Relaxed structures: PtSn with Fe on 5 of 10 Pt sites

The cell and atoms relaxed within their starting symmetry. The learned potential PET-MAD chose the sites of any additives.

The crystal (FePtSn2), relaxed in r2SCAN:
{"group": "P-3m1", "cell": {"a": 4.174, "c": 5.221}, "sites": [["Fe", "1a", 0, 0, 0], ["Pt", "1b", 0, 0, 0.5], ["Sn", "2d", "1/3", "2/3", 0.2465]]}
